Relaxed structures from a DFT study of these cases:
- a Zn vacancy near the interface of amorphous HfO2 on amorphous InGaZn4O7
- a Zn vacancy with added H near the interface of amorphous HfO2 on amorphous InGaZn4O7

They can include metastable forms and reference structures, such as a clean host or a free molecule. Learned potentials proposed many of the starting structures, and made any amorphous part.

A periodic cell (Ga11Hf40In11O157Zn43), relaxed in r2SCAN:
262
Lattice="11 0 0 0 11 0 0 0 26.5684" pbc="T T T"
O 4.386 8.584 0.152
O 10.973 7.072 0.541
O 2.963 6.436 0.68
In 1.501 2.45 0.873
O 6.772 8.911 0.925
O 9.739 9.434 0.908
Zn 7.332 7.045 1.07
Zn 0.182 10.723 1.059
O 6.18 5.484 1.318
Zn 5.885 1.745 1.461
O 1.303 4.416 1.498
Zn 2.878 8.302 1.499
O 1.868 9.892 1.546
O 5.179 10.922 1.529
In 7.995 10.452 1.568
O 10.873 1.508 2.032
Zn 4.428 5.928 1.991
Zn 10.195 7.849 2.18
Zn 3.344 10.989 2.18
O 7.787 1.374 2.285
O 2.632 1.778 2.509
Zn 5.529 9.079 2.5
O 5.378 3.187 2.613
O 8.893 4.028 2.65
Zn 6.918 4.29 2.69
O 8.441 7.144 2.732
Ga 9.296 2.265 2.764
O 4.265 7.709 2.912
Zn 1.481 5.079 3.268
O 3.462 5.318 3.619
O 7.065 9.877 3.599
Zn 0.969 1.719 3.739
O 0.103 6.415 3.664
In 3.736 3.112 3.798
O 10.217 9.059 3.992
O 3.998 10.469 4.031
In 9.051 5.591 4.088
Zn 8.166 8.491 4.303
Zn 5.799 0.065 4.486
O 9.899 1.742 4.505
O 1.701 3.403 4.482
O 7.097 4.777 4.627
Ga 3.604 6.944 4.639
O 2.176 8.26 4.551
Ga 0.401 7.842 4.812
Zn 10.067 10.814 4.8
O 5.07 1.891 5.021
O 1.235 0.199 5.11
Ga 2.71 9.937 5.158
Zn 6.374 3.234 5.437
O 8.265 7.092 5.596
O 10.004 4.808 5.845
O 5.018 7.339 5.786
Zn 0.988 4.525 5.958
Zn 9.503 2.913 6.09
O 2.334 5.954 6.143
Zn 6.448 6.032 6.079
O 9.039 10.439 6.402
O 6.037 10.702 6.529
O 0.174 7.797 6.637
Ga 1.164 1.211 6.688
O 5.246 4.333 6.747
Zn 4.701 1.248 6.796
O 7.73 2.325 6.783
O 3.199 9.419 6.895
O 0.327 2.791 6.981
Zn 5.26 8.871 6.967
Ga 7.683 0.445 7.088
In 9.342 6.401 7.259
O 2.867 1.128 7.376
Zn 3.606 5.091 7.376
Zn 2.043 7.536 7.515
Zn 10.286 9.348 7.492
O 0.474 10.897 7.848
O 7.379 5.609 7.947
In 6.494 3.662 8.386
O 5.216 1.981 8.51
Ga 2.608 10.462 8.459
O 3.517 6.678 8.626
O 10.493 5.412 8.701
O 9.388 8.05 8.691
Zn 0.423 3.713 8.813
O 2.402 4.049 8.839
O 6.174 8.349 8.762
O 7.722 0.21 8.96
Zn 3.259 2.321 9.16
O 1.958 8.804 9.174
O 4.209 10.312 9.503
Zn 5.757 0.444 9.584
Ga 0.201 0.651 9.568
Zn 4.148 8.366 9.629
In 7.981 9.204 9.613
In 6.333 6.423 9.68
O 10.445 2.275 9.801
O 2.011 0.713 9.853
O 5.232 4.64 9.935
O 7.482 3.38 10.282
In 3.306 5.416 10.335
Ga 9.957 6.157 10.265
O 10.297 10.305 10.426
Zn 8.149 1.592 10.478
O 8.131 6.388 10.867
In 0.871 8.93 10.928
O 3.816 2.245 11.062
O 4.681 7.121 11.058
O 6.374 1.053 11.302
O 0.032 7.158 11.308
Zn 5.628 3.018 11.39
O 10.279 4.627 11.458
In 3.53 0.146 11.559
Zn 8.314 4.483 11.62
Zn 10.638 2.727 11.731
O 7.946 9.331 11.66
O 2.275 4.805 12.03
Zn 9.363 10.614 12.13
O 4.963 9.725 12.163
O 1.845 10.124 12.22
O 9.059 1.582 12.272
Zn 2.554 2.849 12.337
Zn 8.101 7.603 12.558
Zn 0.493 5.646 12.701
Ga 4.835 8.033 12.753
Zn 6.478 10.791 12.821
O 0.906 2.026 12.985
O 5.162 4.01 13.147
O 3.098 7.081 13.241
O 6.349 7.117 13.406
O 1.637 7.293 13.416
O 3.935 0.917 13.539
O 8.198 4.203 13.533
Zn 3.481 5.08 13.726
Zn 1.049 0.041 13.77
O 9.446 6.828 13.76
O 10.2 10.066 13.768
Ga 8.315 2.365 13.851
Zn 6.449 5.165 13.943
O 6.639 1.69 14.02
O 2.93 3.244 14.332
Zn 10.564 8.259 14.345
O 7.214 9.71 14.332
O 10.956 4.502 14.491
Hf 4.87 2.328 14.694
O 4.605 8.54 14.732
Zn 4.088 10.458 14.832
Hf 1.091 2.882 14.983
O 2.179 9.88 14.995
O 9.395 1.657 15.177
Hf 9.289 5.395 15.267
Hf 2.582 7.816 15.275
Hf 8.803 10.45 15.375
O 7.272 6.009 15.549
Hf 6.568 7.986 15.513
O 1.014 1.038 15.627
O 3.038 5.859 15.564
O 0.611 7.754 15.887
O 5.081 3.914 16.04
O 8.561 8.432 16.072
O 4.792 0.851 16.154
O 8.24 3.889 16.207
O 10.415 9.988 16.491
O 7.65 0.513 16.626
O 1.811 3.466 16.81
Hf 1.404 10.42 16.892
O 5.392 6.641 16.989
O 5.952 9.172 17.047
O 9.801 6.076 17.106
O 2.896 8.764 17.13
Hf 8.795 2.197 17.2
Hf 3.383 4.75 17.203
Hf 6.608 4.801 17.336
Hf 10.217 8.058 17.424
Hf 5.899 0.14 17.709
O 2.037 0.831 18.108
O 10.253 3.566 18.075
Hf 4.479 7.984 18.156
O 10.183 1.04 18.255
O 7.268 2.894 18.299
Hf 0.929 2.389 18.515
O 4.933 4.327 18.526
O 3.036 6.316 18.466
O 0.484 9.375 18.56
O 7.679 5.889 18.735
O 8.85 8.685 18.885
O 4.685 9.954 18.939
O 7.464 0.275 19.088
O 2.333 3.863 19.229
Hf 9.565 5.187 19.182
O 5.135 1.546 19.251
O 0.274 6.839 19.268
Hf 9.341 10.656 19.561
O 5.618 7.484 19.825
Hf 4.211 3.277 20.094
Hf 1.825 5.707 20.15
Hf 7.206 2.028 20.322
Hf 7.671 7.728 20.251
O 8.644 3.683 20.378
Hf 1.076 8.825 20.372
O 0.628 2.045 20.508
Hf 4.362 0.006 20.569
O 2.394 10.357 20.579
O 10.932 4.711 20.741
O 8.991 1.169 20.832
O 2.674 7.599 20.787
O 8.965 6.439 20.938
O 10.862 10.365 21.017
O 5.905 3.445 21.134
O 3.34 1.71 21.181
O 3.586 5.027 21.226
O 8.35 9.534 21.264
O 6.162 0.546 21.459
Hf 10.006 2.786 21.567
Hf 4.706 7.366 21.674
Hf 1.584 0.776 21.84
O 4.708 9.449 21.884
O 10.959 7.973 22.025
O 6.718 7.989 22.143
O 1.393 5.891 22.347
Hf 10.193 5.923 22.497
O 7.867 2.541 22.674
O 5.774 5.887 22.655
Hf 6.597 10.038 22.702
Hf 9.912 9.853 22.842
O 10.84 1.161 22.944
O 1.732 3.205 22.952
Hf 6.551 4.063 22.999
O 1.557 9.732 22.987
O 10.306 3.951 23.216
Hf 2.947 4.644 23.161
O 3.598 7.247 23.381
Hf 1.578 7.702 23.4
O 8.278 5.469 23.455
O 8.296 10.869 23.546
O 4.628 3.471 23.655
O 2.394 0.962 23.779
O 8.869 8.228 23.75
Hf 7.109 7.076 24.082
O 5.726 0.584 24.241
O 10.992 6.731 24.448
Hf 0.528 2.457 24.505
O 6.067 8.881 24.501
Hf 7.764 1.474 24.658
O 10.754 9.69 24.764
Hf 4.072 1.855 24.865
Zn 9.134 4.125 24.908
O 2.48 5.627 24.887
O 7.187 3.546 24.99
Hf 1.833 10.412 24.986
O 9.547 2.072 25.121
O 2.162 8.399 25.238
O 5.614 6.102 25.267
Hf 3.908 7.127 25.488
O 2.389 2.884 25.596
Hf 9.879 8.068 25.628
O 10.975 4.095 25.743
O 3.659 10.997 25.776
O 8.205 6.992 25.892
O 0.828 0.848 26.067
Hf 5.553 10.15 26.068
O 7.302 0.32 26.297
Zn 5.903 4.363 26.265
O 5.109 2.562 26.404
Hf 1.115 5.587 26.433

A periodic cell (Ga11Hf40In11O157Zn43, charge -2), relaxed in r2SCAN:
262
Lattice="11 0 0 0 11 0 0 0 26.5684" pbc="T T T"
O 4.37 8.603 0.136
O 10.944 7.099 0.563
O 2.93 6.463 0.663
In 1.429 2.512 0.84
O 6.744 8.935 0.911
O 9.696 9.461 0.915
Zn 0.111 10.777 1.023
Zn 7.324 7.076 1.089
O 6.145 5.526 1.306
Zn 5.863 1.766 1.431
O 1.835 9.944 1.395
O 1.255 4.474 1.481
Zn 2.834 8.343 1.462
O 5.141 10.948 1.514
In 7.956 10.478 1.584
O 10.823 1.552 2.003
Zn 4.402 5.991 1.983
Zn 3.285 0.033 2.123
Zn 10.181 7.896 2.214
O 7.76 1.415 2.285
O 2.579 1.825 2.464
Zn 5.489 9.097 2.483
O 5.356 3.214 2.575
O 8.864 4.091 2.656
Zn 6.885 4.335 2.68
Ga 9.261 2.325 2.757
O 8.412 7.213 2.75
O 4.182 7.769 2.887
Zn 1.438 5.148 3.244
O 3.429 5.366 3.586
O 7.008 9.917 3.572
Zn 0.937 1.788 3.725
In 3.691 3.168 3.741
O 0.079 6.485 3.695
O 10.223 9.109 3.978
O 3.903 10.547 3.984
In 9.007 5.666 4.116
Zn 5.706 0.152 4.393
O 1.664 3.471 4.434
Zn 8.158 8.603 4.368
O 9.909 1.826 4.48
O 7.04 4.865 4.59
Ga 3.526 6.98 4.647
O 2.132 8.339 4.575
Zn 10.112 10.887 4.753
Ga 0.369 7.9 4.874
O 4.981 1.99 5.006
O 1.206 0.277 5.13
Ga 2.68 10.009 5.185
Zn 6.318 3.32 5.426
O 8.263 7.166 5.619
O 5.004 7.384 5.697
Zn 0.956 4.593 5.915
O 9.982 4.9 5.86
Zn 9.487 3.006 6.074
O 2.293 6.016 6.082
Zn 6.447 6.107 6.07
O 8.955 10.471 6.222
O 5.943 10.773 6.376
O 7.693 2.405 6.645
Ga 1.125 1.272 6.727
O 0.116 7.929 6.707
Zn 4.641 1.296 6.778
O 5.269 4.424 6.772
Ga 7.61 0.51 6.889
Zn 5.228 8.925 6.862
O 3.205 9.527 6.911
O 0.322 2.883 6.959
Zn 3.617 5.205 7.319
In 9.354 6.535 7.341
O 2.822 1.163 7.419
Zn 10.099 9.509 7.552
Zn 1.897 7.602 7.669
O 0.354 0.017 7.883
O 7.454 5.593 7.881
In 6.49 3.718 8.411
O 5.157 2.08 8.481
O 3.484 6.766 8.508
Ga 2.623 10.509 8.53
O 9.035 8.3 8.624
O 6.061 8.369 8.627
O 7.575 0.343 8.69
O 10.565 5.575 8.727
Zn 0.539 3.905 8.753
O 2.525 4.107 8.799
Zn 3.254 2.37 9.209
O 1.93 8.924 9.251
Zn 4.213 8.373 9.417
Zn 5.779 0.646 9.609
Ga 0.191 0.785 9.595
In 6.762 6.564 9.63
O 4.24 10.396 9.609
In 7.707 9.487 9.704
O 2.021 0.802 9.897
O 10.782 2.531 9.894
O 5.34 5.014 10.029
O 7.306 3.095 10.312
In 3.22 5.547 10.291
O 9.766 10.874 10.317
Ga 10.436 6.212 10.476
Zn 8.336 1.362 10.575
O 1.325 6.409 10.646
O 8.459 5.938 10.757
O 6.951 0.013 11.097
O 4.044 2.218 11.056
O 3.906 7.529 11.223
Zn 5.608 3.45 11.322
O 6.919 8.078 11.256
In 1.762 8.264 11.335
In 3.422 0.144 11.535
O 10.277 7.926 11.451
Zn 8.603 4.165 11.579
O 10.591 4.751 11.747
Zn 10.953 2.816 11.836
Zn 10.333 9.846 11.767
O 1.54 10.2 12.06
O 9.124 2.179 12.18
Zn 8.467 7.295 12.239
O 2.71 4.736 12.251
Ga 5.302 8.112 12.318
Zn 2.87 2.773 12.568
O 4.757 9.841 12.572
Zn 0.983 5.594 12.83
Zn 6.437 10.837 12.939
O 1.065 2.038 13.24
O 5.312 3.947 13.189
O 1.541 7.483 13.405
O 3.833 1.079 13.5
O 8.279 4.278 13.629
O 5.869 6.936 13.609
Zn 0.925 0.097 13.747
O 10.157 10.025 13.675
O 6.678 1.612 13.841
Ga 8.351 2.418 13.83
Zn 3.819 5.165 13.803
O 9.26 6.883 13.915
Zn 6.583 5.153 14.012
Zn 10.733 8.121 14.054
O 7.136 9.546 14.237
O 3.102 3.317 14.579
Hf 4.969 2.338 14.718
O 0.096 4.605 14.663
Zn 4.027 10.487 14.702
O 4.378 8.596 14.979
O 9.329 1.546 15.105
O 2.011 10.178 15.088
Hf 1.229 3.051 15.17
Hf 8.743 10.379 15.249
Hf 9.318 5.42 15.299
Hf 2.452 7.98 15.279
O 3.099 6.055 15.363
Hf 6.421 7.942 15.484
O 7.282 6.027 15.69
O 0.501 7.784 15.893
O 5.274 3.96 15.968
O 4.843 0.841 16.094
O 8.419 8.492 16.136
O 8.325 3.859 16.231
O 0.774 1.51 16.295
O 10.349 10.078 16.409
O 7.632 0.459 16.572
O 1.977 3.745 16.953
O 5.243 6.582 16.996
Hf 1.287 10.541 17.048
Hf 8.873 2.103 17.143
Hf 3.582 4.993 17.075
O 5.907 9.132 17.068
O 9.766 6.122 17.188
O 2.709 8.84 17.221
Hf 10.06 8.149 17.314
Hf 6.697 4.727 17.366
Hf 5.911 0.112 17.693
O 10.277 3.562 18.099
Hf 4.398 8.043 18.139
O 7.311 2.816 18.249
O 2.134 0.79 18.314
O 10.155 1.004 18.325
Hf 0.996 2.412 18.433
O 4.93 4.276 18.476
O 3.018 6.325 18.46
O 0.282 9.438 18.588
O 7.648 5.86 18.796
O 8.775 8.654 18.908
O 4.647 9.965 18.919
O 7.446 0.226 19.072
O 5.132 1.536 19.238
Hf 9.572 5.178 19.194
O 2.275 3.787 19.44
O 0.338 6.871 19.4
Hf 9.333 10.611 19.584
O 5.564 7.497 19.794
Hf 4.188 3.245 20.064
Hf 1.828 5.667 20.184
Hf 7.629 7.682 20.243
Hf 7.19 1.998 20.286
Hf 1.011 8.741 20.349
O 8.623 3.657 20.359
O 0.588 1.997 20.482
O 2.367 10.286 20.605
Hf 4.324 10.982 20.564
O 8.95 1.135 20.847
O 10.904 4.7 20.76
O 2.659 7.593 20.81
O 8.959 6.426 20.949
O 10.844 10.32 21.044
O 5.893 3.419 21.115
O 3.332 1.673 21.193
O 3.639 5.083 21.234
O 8.326 9.508 21.294
O 6.141 0.525 21.439
Hf 9.999 2.75 21.534
Hf 4.675 7.329 21.652
Hf 1.55 0.74 21.799
O 4.698 9.429 21.869
O 6.691 7.96 22.134
O 10.943 7.958 22.056
O 1.39 5.879 22.356
Hf 10.188 5.898 22.493
O 7.852 2.521 22.685
O 5.772 5.868 22.662
Hf 6.588 10.018 22.676
O 10.82 1.155 22.929
O 1.753 3.231 22.942
Hf 9.894 9.838 22.861
Hf 6.543 4.04 22.981
O 1.524 9.725 23.035
O 10.305 3.921 23.2
Hf 2.972 4.657 23.159
O 3.599 7.258 23.386
Hf 1.575 7.701 23.405
O 8.281 5.458 23.459
O 4.63 3.457 23.639
O 8.276 10.853 23.558
O 2.332 0.969 23.784
O 8.854 8.214 23.762
Hf 7.093 7.061 24.076
O 5.711 0.581 24.235
Hf 0.532 2.455 24.463
O 10.989 6.725 24.48
O 6.064 8.877 24.494
Hf 7.751 1.475 24.645
Hf 4.04 1.852 24.843
O 10.714 9.701 24.799
Zn 9.13 4.107 24.896
O 2.481 5.63 24.88
O 7.171 3.55 24.989
Hf 1.802 10.412 25.017
O 9.534 2.074 25.107
O 2.134 8.388 25.249
O 5.594 6.102 25.261
Hf 3.899 7.138 25.485
O 2.383 2.893 25.582
Hf 9.85 8.071 25.645
O 10.978 4.092 25.737
O 3.646 0 25.752
O 8.178 6.99 25.902
O 0.794 0.884 26.049
Hf 5.545 10.162 26.046
O 7.277 0.346 26.306
Zn 5.883 4.372 26.261
O 5.082 2.574 26.377
Hf 1.084 5.632 26.4

A periodic cell (Ga11Hf40In11O157Zn43, charge -2), relaxed in r2SCAN:
262
Lattice="11 0 0 0 11 0 0 0 26.5684" pbc="T T T"
O 4.378 8.595 0.142
O 10.945 7.097 0.543
O 2.944 6.46 0.672
In 1.454 2.489 0.856
O 6.759 8.942 0.922
O 9.715 9.474 0.871
Zn 7.341 7.077 1.103
Zn 0.156 10.757 1.065
O 6.163 5.521 1.315
Zn 5.892 1.768 1.434
O 1.276 4.457 1.484
Zn 2.872 8.345 1.487
O 1.862 9.939 1.505
O 5.162 10.954 1.521
In 7.985 10.476 1.595
O 10.851 1.55 2.033
Zn 4.426 6.007 1.992
Zn 3.324 0.043 2.167
Zn 10.168 7.912 2.184
O 7.796 1.412 2.312
O 2.622 1.845 2.486
Zn 5.545 9.107 2.536
O 5.39 3.218 2.579
O 8.889 4.092 2.686
Zn 6.915 4.345 2.705
O 8.436 7.218 2.731
Ga 9.291 2.329 2.796
O 4.236 7.777 2.902
Zn 1.466 5.16 3.231
O 3.452 5.397 3.621
O 0.132 6.52 3.634
O 7.05 9.944 3.593
Zn 0.982 1.835 3.725
In 3.739 3.2 3.762
O 10.271 9.173 3.916
O 3.999 10.569 4.013
In 9.033 5.721 4.102
Zn 5.795 0.234 4.393
O 9.969 1.856 4.529
O 1.72 3.518 4.453
O 7.079 4.876 4.622
O 2.205 8.344 4.589
Zn 8.245 8.795 4.588
Ga 3.605 6.992 4.678
Ga 0.412 7.954 4.774
Zn 10.191 10.921 4.796
O 5.044 2.044 5.031
O 1.279 0.288 5.091
Ga 2.753 10.024 5.18
Zn 6.375 3.356 5.494
O 8.29 7.194 5.621
O 5.077 7.396 5.709
O 10.074 4.963 5.814
Zn 1.084 4.712 5.949
Zn 9.576 3.086 6.103
Zn 6.513 6.127 6.106
O 8.913 10.314 6.125
O 2.457 6.09 6.284
O 6.031 10.848 6.388
Ga 1.191 1.364 6.641
O 0.144 7.918 6.586
O 7.791 2.401 6.703
Zn 4.714 1.333 6.797
O 5.273 4.457 6.847
Zn 5.382 8.986 6.765
Ga 7.731 0.482 6.931
O 0.482 3.014 6.925
O 3.301 9.484 6.898
O 2.871 1.13 7.341
In 9.437 6.579 7.298
Zn 2.033 7.739 7.54
Zn 10.318 9.524 7.532
O 0.04 0.358 7.669
Zn 3.724 5.305 7.674
O 7.562 5.565 7.88
In 6.543 3.689 8.42
O 6.346 8.387 8.366
O 5.222 2.008 8.549
Ga 2.704 10.523 8.468
O 7.744 0.283 8.745
O 10.523 5.423 8.67
O 9.374 8.275 8.702
Zn 0.585 3.822 8.755
O 1.42 9.204 8.83
O 3.44 7.008 8.89
O 2.51 4.248 8.999
Zn 3.324 2.479 9.274
Ga 0.227 0.876 9.448
Zn 4.677 8.415 9.514
Zn 5.833 0.514 9.629
In 6.692 6.496 9.567
O 4.214 10.307 9.606
O 2.049 0.869 9.772
O 10.595 2.529 9.846
O 5.352 4.904 9.834
In 7.891 9.327 9.811
O 10.133 10.734 10.317
Zn 8.321 1.432 10.388
O 7.361 3.146 10.399
Ga 10.215 5.945 10.378
In 2.724 5.896 10.564
In 0.341 8.955 10.67
O 8.386 6.141 10.84
O 0.724 6.917 10.798
O 6.112 8.04 10.884
O 4.054 2.156 11.077
O 7.049 10.949 11.097
Zn 5.482 3.544 11.276
In 3.323 0.041 11.543
O 9.129 8.776 11.539
Zn 8.387 4.295 11.627
O 10.369 4.611 11.697
Zn 10.797 2.709 11.8
O 1.534 10.073 11.99
O 2.165 4.606 12.143
O 3.881 6.683 12.155
Zn 9.414 10.639 12.186
O 9.125 1.623 12.264
Zn 2.753 2.742 12.435
Zn 8.253 7.379 12.522
O 4.727 9.782 12.536
Ga 5.112 7.957 12.568
Zn 6.393 10.776 12.912
Zn 0.556 5.564 13.026
O 1.015 1.948 13.058
O 5.18 4.001 13.149
O 6.537 7.058 13.433
O 3.731 0.996 13.479
Zn 3.544 5.24 13.507
O 8.182 4.13 13.57
O 1.341 7.246 13.63
Zn 1.014 10.99 13.698
O 6.569 1.592 13.77
Ga 8.279 2.289 13.812
O 9.519 6.706 13.873
O 10.182 10.068 13.873
Zn 6.472 5.114 13.988
Zn 10.734 8.2 14.179
O 7.157 9.605 14.288
O 3.016 3.288 14.445
Hf 4.849 2.279 14.649
Zn 4.087 10.323 14.592
O 10.949 4.351 14.665
O 4.513 8.298 14.68
O 2.163 9.906 14.92
Hf 1.191 2.82 15.035
O 9.266 1.553 15.173
Hf 2.487 7.813 15.175
Hf 9.285 5.312 15.331
O 3.105 5.88 15.361
Hf 8.733 10.366 15.366
Hf 6.502 7.884 15.492
O 7.26 5.938 15.628
O 0.927 1.03 15.742
O 4.791 0.744 16.027
O 5.186 3.836 15.991
O 0.612 7.988 16.073
O 8.455 8.385 16.117
O 8.221 3.814 16.256
O 7.544 0.473 16.585
O 10.243 10.055 16.617
O 1.91 3.445 16.88
Hf 1.312 10.328 16.866
Hf 3.469 4.775 17.008
O 5.303 6.523 16.998
O 5.854 9.098 17.001
O 9.809 6.057 17.135
O 2.863 8.763 17.119
Hf 8.756 2.099 17.195
Hf 6.61 4.722 17.37
Hf 10.1 8.068 17.408
Hf 5.832 0.07 17.661
O 1.972 0.709 18.133
O 10.267 3.537 18.067
Hf 4.397 7.934 18.127
O 10.13 1.049 18.321
O 7.241 2.834 18.313
O 2.964 6.207 18.363
Hf 0.929 2.324 18.513
O 4.87 4.244 18.474
O 0.343 9.377 18.618
O 7.671 5.834 18.758
O 8.765 8.647 18.92
O 4.667 9.881 18.939
O 7.443 0.227 19.047
O 5.08 1.483 19.216
Hf 9.565 5.126 19.184
O 0.277 6.819 19.349
O 2.255 3.745 19.385
Hf 9.332 10.602 19.555
O 5.592 7.429 19.804
Hf 4.168 3.219 20.064
Hf 1.83 5.646 20.109
Hf 7.178 1.964 20.297
Hf 7.63 7.663 20.259
O 8.623 3.621 20.366
Hf 1.034 8.741 20.359
O 0.586 1.967 20.519
O 2.364 10.286 20.571
Hf 4.325 10.944 20.552
O 2.709 7.563 20.662
O 10.903 4.662 20.759
O 8.946 1.099 20.854
O 8.951 6.394 20.947
O 10.843 10.312 21.044
O 5.877 3.387 21.115
O 3.314 1.642 21.187
O 3.608 5.042 21.202
O 8.315 9.495 21.291
O 6.129 0.501 21.441
Hf 9.976 2.723 21.564
Hf 4.668 7.322 21.641
Hf 1.558 0.7 21.826
O 4.687 9.407 21.876
O 6.683 7.946 22.144
O 10.935 7.959 22.063
O 1.391 5.907 22.324
Hf 10.198 5.875 22.471
O 7.856 2.512 22.681
O 5.743 5.848 22.654
Hf 6.572 10.002 22.694
Hf 9.858 9.836 22.837
O 10.823 1.132 22.949
O 1.747 3.252 22.972
Hf 6.532 4.03 22.975
O 1.613 9.707 23.01
Hf 2.969 4.679 23.145
O 10.297 3.911 23.209
O 8.267 5.451 23.449
O 3.563 7.239 23.364
Hf 1.535 7.693 23.442
O 4.618 3.455 23.641
O 8.258 10.852 23.562
O 2.336 0.979 23.788
O 8.822 8.227 23.769
Hf 7.086 7.047 24.081
O 5.709 0.577 24.246
Hf 0.534 2.452 24.479
O 10.959 6.702 24.474
O 6.043 8.866 24.503
Hf 7.747 1.474 24.659
O 10.752 9.654 24.736
Hf 4.046 1.856 24.856
Zn 9.127 4.11 24.898
O 2.462 5.638 24.88
O 7.166 3.546 24.983
Hf 1.816 10.409 25.001
O 9.534 2.07 25.112
O 5.581 6.092 25.26
O 2.136 8.389 25.27
Hf 3.894 7.14 25.482
O 2.382 2.88 25.602
Hf 9.839 8.068 25.636
O 10.974 4.086 25.745
O 3.645 10.995 25.762
O 8.171 6.979 25.899
O 0.8 0.853 26.06
Hf 5.548 10.158 26.068
O 7.281 0.355 26.322
Zn 5.89 4.373 26.272
O 5.09 2.575 26.385
Hf 1.085 5.62 26.413
